Relaxed structures from a DFT study of the aqueous oxidation of the In-N bond of InCl2(H2O)-NH2 (a cluster model of InN) by H2O2; 3 further explicit waters, multistep oxidation

They can include metastable forms and fragments. Learned potentials proposed many of the starting structures.

The reactants' complex (2 Cl, 12 H, 1 In, 1 N and 6 O atoms, singlet), relaxed in B3LYP-D4 in a continuum of water:
22
pbc="F F F"
O -0.286 1.667 1.895
In -0.062 1.702 -0.425
Cl 0.176 4.107 -0.342
Cl 0.366 1.314 -2.87
N 1.76 0.549 0.13
O -0.623 -2.103 -0.127
O -1.853 -1.747 -0.79
O 1.129 -1.733 -2.13
O -0.574 -0.924 2.358
O -1.95 0.839 -0.517
H -0.421 0.708 2.158
H -1.072 2.145 2.204
H 1.514 -0.431 0.305
H 2.191 0.915 0.984
H 2.471 0.558 -0.607
H -2.412 1.002 0.32
H 0.93 -2.347 -2.854
H -0.539 -1.344 1.465
H 0.061 -1.979 -0.846
H 0.161 -1.316 2.854
H -1.891 -0.738 -0.675
H 0.925 -0.845 -2.491

The products' complex (2 Cl, 12 H, 1 In, 1 N and 6 O atoms, singlet), relaxed in B3LYP-D4 in a continuum of water:
22
pbc="F F F"
O 0.043 2.985 1.143
In 1.206 -0.864 -0.039
Cl 3.288 -0.666 -1.366
Cl 2.074 -2.381 1.749
N -0.905 -2.732 -1.116
O 0.424 -2.414 -1.402
O -0.789 -0.823 0.758
O -1.807 1.413 -0.048
O 0.313 0.68 -1.561
O 1.778 0.973 1.188
H -0.208 3.261 2.038
H 1.135 1.745 1.17
H -0.999 -3.726 -0.859
H -1.224 -2.128 -0.309
H -1.507 -2.556 -1.933
H -0.793 -1.077 1.693
H -1.565 0.521 0.362
H -2.754 1.401 -0.246
H -0.508 1.085 -1.183
H 0.91 1.421 -1.752
H 2.645 1.339 0.946
H -0.758 2.542 0.769

An intermediate (2 Cl, 12 H, 1 In, 1 N and 6 O atoms, singlet), relaxed in B3LYP-D4 in a continuum of water:
22
pbc="F F F"
O 0.109 -2.273 1.875
In 0.901 0.771 -0.094
Cl 0.746 2.472 1.729
Cl 2.94 1.652 -1.172
N 0.773 -0.981 -1.523
O -0.963 -0.16 0.66
O -1.694 0.549 1.696
O -2.484 0.314 -1.483
O -0.433 2.006 -1.501
O 2.128 -0.68 1.204
H -0.432 -1.543 1.46
H 2.6 -0.267 1.945
H 0.519 -0.671 -2.465
H 1.669 -1.471 -1.595
H 0.072 -1.669 -1.232
H -1.072 1.26 1.968
H -2.039 0.025 -0.639
H -3.344 0.673 -1.217
H -0.051 2.159 -2.381
H -1.274 1.484 -1.645
H 1.494 -1.343 1.605
H -0.164 -2.307 2.804

A reactant or product on its own (2 Cl, 4 H, 1 In, 1 N and 2 O atoms, singlet), relaxed in B3LYP-D4 in a continuum of water:
10
pbc="F F F"
N -0.848 0.921 -1.002
O -1.055 -0.431 -0.714
In 0.332 -1.115 0.778
O 1.145 0.778 0.902
Cl -0.966 -1.814 2.664
Cl 1.687 -2.904 -0.049
H -0.649 1.048 -2.005
H -0.034 1.28 -0.441
H 2.076 0.765 0.632
H -1.687 1.472 -0.765
